Relaxed surfaces of ZrPbO4 (P2/c)

Miller indices refer to the conventional cell with roughly a = 4.9 Å, b = 5.8 Å, c = 5.4 Å, beta = 90.5°. A slab's termination, or an adsorbate's site, needn't be the most stable one. Unless it was free, the lattice is the bulk crystal's, which may come from another functional.

A (010) slab (16 O, 4 Pb and 4 Zr atoms), relaxed in r2SCAN+rVV10:
24
Lattice="4.9999 0 0 0.0242 5.3353 0 0 0 25.4603" pbc="T T F"
O 3.758 2.879 7.528
O 1.279 5.124 7.528
Pb 2.506 1.334 8.074
Zr 0.018 4.001 8.713
O 3.88 0.316 9.282
O 1.132 2.351 9.282
O 3.909 3.035 10.373
O 1.127 4.968 10.373
Zr 0.006 1.334 10.882
Pb 2.518 4.001 11.649
O 3.671 0.427 12.128
O 1.341 2.24 12.128
O 3.683 3.095 13.332
O 1.353 4.908 13.332
Pb 2.506 1.334 13.811
Zr 0.018 4.001 14.578
O 3.897 0.367 15.087
O 1.115 2.3 15.087
O 3.892 2.984 16.178
O 1.145 5.019 16.178
Zr 0.006 1.334 16.748
Pb 2.518 4.001 17.386
O 3.746 0.212 17.932
O 1.266 2.456 17.932

A (11-1) slab (32 O, 8 Pb and 8 Zr atoms), relaxed in r2SCAN+rVV10:
48
Lattice="7.3285 0 0 -3.4277 6.888 0 0 0 26.6768" pbc="T T F"
O -0.403 4.959 7.547
O 2.46 4.86 7.775
O 4.746 2.697 7.863
O 0.664 2.29 8.365
Pb 2.776 2.917 8.441
Zr 0.992 6.01 8.49
O 2.85 0.661 8.552
Zr -1.022 3.532 8.747
Pb 0.829 0.177 9.001
O 6.058 0.342 9.319
O -2.397 5.046 9.615
O 0.497 4.804 9.972
O 2.973 3.077 10.577
O -1.459 2.933 10.802
O 0.921 0.819 11.058
Pb 6.117 0.967 11.52
Zr 4.438 4.355 11.529
O 4.019 0.405 11.571
O 2.865 5.665 11.874
Zr 2.49 1.709 12.046
Pb 0.768 5.113 12.04
O -1.348 5.265 12.539
O 1.004 3.132 12.739
O 3.927 2.981 13.029
O 6.356 1.177 13.648
O 1.95 1.026 13.938
O 0.875 5.78 14.138
Zr 0.465 2.449 14.63
Pb -1.241 5.932 14.637
O 3.99 5.38 14.803
O -1.064 3.753 15.106
Zr 2.418 6.69 15.148
Pb 4.166 3.191 15.156
O 2.034 3.339 15.619
O 4.414 1.225 15.875
O -0.018 1.081 16.1
O -0.97 6.241 16.705
O 1.924 5.999 17.062
O 4.225 3.816 17.358
Pb 2.126 3.981 17.675
Zr 3.977 0.626 17.93
O 0.105 3.497 18.125
Pb 0.179 1.241 18.236
Zr -1.465 5.035 18.187
O 2.291 1.867 18.311
O 5.537 1.46 18.814
O -2.933 6.185 18.902
O -0.07 6.087 19.13

A (100) slab (48 O, 12 Pb and 12 Zr atoms), relaxed in r2SCAN+rVV10:
72
Lattice="7.9158 0 0 0.7236 7.8827 0 0 0 29.9997" pbc="T T F"
Pb 5.006 1.971 7.312
Pb 4.861 6.128 7.489
O 1.626 1.292 8.44
O 4.714 0.148 8.536
O 1.414 2.527 8.497
O 6.311 5.179 8.73
O 6.616 2.157 8.821
O 4.093 3.312 8.819
O 8.59 7.601 8.809
O 3.116 5.964 8.908
Zr 6.262 0.315 9.928
Zr 6.048 3.734 9.987
Zr 2.788 4.189 10.034
Zr 2.313 7.468 10.039
O 5.459 1.858 11.118
O 4.436 4.563 11.146
O 1.774 5.775 11.067
O 0.152 0.643 11.169
O 2.343 2.635 11.29
O 7.645 3.831 11.259
O 6.641 6.63 11.293
O 3.935 7.764 11.302
Pb 3.875 1.678 12.483
Pb 0.502 2.221 12.499
Pb 8.133 5.631 12.507
Pb 4.812 6.211 12.504
O 6.3 5.136 13.637
O 4.726 0.081 13.686
O 2.028 1.217 13.672
O 1.119 4.03 13.65
O 6.812 2.065 13.895
O 4.15 3.251 13.902
O 3.2 6.007 13.876
O 8.484 7.185 13.909
Zr 6.282 0.285 15.004
Zr 5.984 3.623 14.996
Zr 2.659 4.203 14.996
Zr 2.414 7.587 15.004
O 0.2 0.657 16.098
O 5.454 1.843 16.105
O 4.505 4.606 16.09
O 1.874 5.783 16.124
O 2.323 2.69 16.328
O 7.54 3.827 16.313
O 3.955 7.761 16.349
O 6.69 6.654 16.363
Pb 3.849 1.687 17.501
Pb 0.475 2.23 17.517
Pb 8.178 5.58 17.496
Pb 4.857 6.159 17.493
O 4.621 0.076 18.74
O 2.007 1.272 18.709
O 1.139 4.027 18.697
O 6.349 5.161 18.707
O 4.198 3.265 18.831
O 6.807 2.05 18.882
O 3.3 6.015 18.932
O 8.554 7.227 18.853
Zr 6.218 0.174 20.013
Zr 2.761 4.322 19.961
Zr 2.286 7.601 19.966
Zr 6.004 3.593 20.071
O 1.957 5.827 21.091
O 0.257 0.596 21.18
O 5.65 1.751 21.179
O 4.399 4.19 21.191
O 6.679 6.612 21.27
O 2.937 1.381 21.503
O 7.553 3.76 21.463
O 2.724 2.616 21.559
Pb 8.129 5.662 22.511
Pb 7.26 1.937 22.687

A (110) slab (24 O, 6 Pb and 6 Zr atoms), relaxed in r2SCAN+rVV10:
36
Lattice="5.3354 0 0 -0.0227 7.6937 0 0 0 25.1824" pbc="T T F"
O 2.42 7.407 7.511
O 0.318 3.413 7.648
O 4.995 0.569 8.242
O 3.074 4.306 8.212
Pb 3.946 6.27 8.248
Zr 4.131 2.416 8.309
O 0.424 5.793 9.163
O 2.3 2.048 9.286
Zr 1.343 3.928 9.31
Pb 1.396 0.132 9.407
O 4.956 2.884 10.079
O 3.066 6.709 10.174
O 2.219 4.093 11.25
O 0.397 0.214 11.323
Pb 3.962 3.065 11.98
Zr 3.993 6.919 11.99
O 3.05 1.153 12.1
O 4.89 5.083 12.108
O 0.423 2.61 13.075
O 2.263 6.541 13.083
Zr 1.32 0.775 13.192
Pb 1.351 4.629 13.203
O 3.094 3.601 13.933
O 4.916 7.48 13.859
O 2.247 0.984 15.008
O 0.356 4.81 15.103
Pb 3.917 7.561 15.775
Zr 3.97 3.766 15.872
O 3.013 5.646 15.896
O 4.888 1.9 16.019
Pb 1.367 1.424 16.934
Zr 1.181 5.277 16.873
O 0.318 7.125 16.94
O 2.239 3.388 16.97
O 4.994 4.281 17.534
O 2.893 0.287 17.671
